Relaxed structures: ZnS0.25Se0.625Te0.125/ZnS0.375Se0.625 on ZnS0.1875Se0.8125(001)

Each layer is strained to the substrate's lattice, and an alloy is one quasirandom cell.

Bulk ZnS0.25Se0.625Te0.125, strained in its (001) plane (4 S, 10 Se, 2 Te and 16 Zn atoms), relaxed in r2SCAN+rVV10:
32
Lattice="7.9125 0 0 0 7.9125 0 0 0 11.3552" pbc="T T T"
Zn 4.038 3.94 0.598
Zn 7.83 3.962 0.609
Zn 3.959 0.019 0.809
Zn 7.908 0.004 0.816
S 1.983 0.042 2.114
S 5.928 0.034 2.117
Te 1.984 3.931 2.125
Se 5.928 3.928 2.125
Zn 5.855 6.011 3.425
Zn 2.07 6.098 3.493
Zn 1.915 1.834 3.634
Zn 5.989 1.903 3.565
Se 3.963 1.934 4.973
S 7.901 1.922 4.979
Se 3.972 5.975 4.982
Te 7.905 5.964 4.983
Zn 0.004 3.794 6.384
Zn 3.951 3.946 6.363
Zn 3.901 0.007 6.459
Zn 0.056 0.136 6.487
S 1.985 0.023 7.821
Se 5.928 0.022 7.807
Se 1.982 3.932 7.822
Se 5.929 3.935 7.814
Zn 1.987 1.91 9.209
Zn 5.923 1.958 9.24
Zn 1.972 6.002 9.174
Zn 5.942 5.956 9.209
Se 3.956 1.921 10.636
Se 7.91 1.927 10.639
Se 0 5.992 10.635
Se 3.958 5.988 10.635

A superlattice of the two layers (18 S, 26 Se, 4 Te and 48 Zn atoms), relaxed in r2SCAN:
96
Lattice="7.9125 0 0 0 7.9125 0 0 0 33.462" pbc="T T T"
Zn 4.029 3.924 0.523
Zn 7.836 3.897 0.587
Zn 3.949 0.046 0.72
Zn 0.013 0.06 0.778
S 1.998 0.062 2.074
S 5.919 0.051 2.051
Te 1.997 3.924 2.087
Se 5.913 3.916 2.071
Zn 5.856 6.017 3.351
Zn 2.072 6.106 3.438
Zn 5.982 1.901 3.522
Zn 1.927 1.84 3.611
Se 3.97 1.935 4.95
S 7.9 1.921 4.941
Se 3.978 5.979 4.929
Te 7.902 5.962 4.925
Zn 0.003 3.798 6.346
Zn 3.953 3.956 6.325
Zn 3.902 0 6.423
Zn 0.055 0.124 6.446
S 1.984 0.022 7.788
Se 5.929 0.015 7.776
Se 1.983 3.936 7.788
Se 5.93 3.935 7.782
Zn 1.974 6.004 9.149
Zn 1.987 1.912 9.182
Zn 5.925 1.955 9.207
Zn 5.94 5.952 9.186
Se 3.959 1.917 10.612
Se 7.908 1.929 10.614
Se 3.959 5.984 10.615
Se 7.912 5.995 10.609
Zn 4.037 3.934 11.936
Zn 7.833 3.968 11.939
Zn 3.967 0.017 12.149
Zn 7.902 0.003 12.15
S 1.981 0.038 13.445
S 5.932 0.031 13.472
Te 1.982 3.935 13.462
Se 5.932 3.929 13.461
Zn 5.855 5.999 14.783
Zn 2.065 6.104 14.836
Zn 6 1.915 14.915
Zn 1.905 1.83 14.961
S 0 1.93 16.332
Se 3.954 1.935 16.298
Se 3.962 5.969 16.335
Te 7.91 5.962 16.343
Zn 3.887 3.928 17.709
Zn 3.911 0.021 17.791
Zn 0.047 0.139 17.84
Zn 0.073 3.796 17.758
S 1.995 0.037 19.148
S 1.996 3.912 19.11
Se 5.919 3.912 19.095
Se 5.918 0.039 19.171
Zn 2.019 5.923 20.384
Zn 2.002 1.984 20.481
Zn 5.887 5.911 20.487
Zn 5.909 1.999 20.597
S 0.023 1.983 21.8
S 3.928 1.984 21.835
Se 0.022 5.927 21.812
S 3.93 5.928 21.776
Zn 3.948 3.971 23.094
Zn 3.949 7.898 23.09
Zn 0.003 0.073 23.154
Zn 0.004 3.882 23.161
Se 1.997 0.018 24.553
Se 5.912 0.018 24.56
Se 1.997 3.939 24.55
Se 5.911 3.938 24.559
Zn 1.978 5.931 25.938
Zn 2.046 1.984 25.997
Zn 5.858 1.981 26.036
Zn 5.931 5.932 25.972
Se 0.019 1.991 27.372
S 3.93 1.992 27.38
Se 0.02 5.923 27.379
Se 3.934 5.928 27.384
Zn 3.876 0.073 28.719
Zn 0.081 0.002 28.78
Zn 3.892 3.892 28.762
Zn 0.072 3.955 28.829
S 2 0.017 30.12
Se 5.916 0.017 30.064
Se 5.917 3.941 30.149
S 2.003 3.942 30.163
Zn 2.056 5.953 31.422
Zn 5.947 1.935 31.539
Zn 1.977 1.961 31.466
Zn 5.852 5.977 31.492
S 0.012 1.93 32.795
S 3.954 1.93 32.768
Se 0.007 5.984 32.793
S 3.945 5.983 32.831
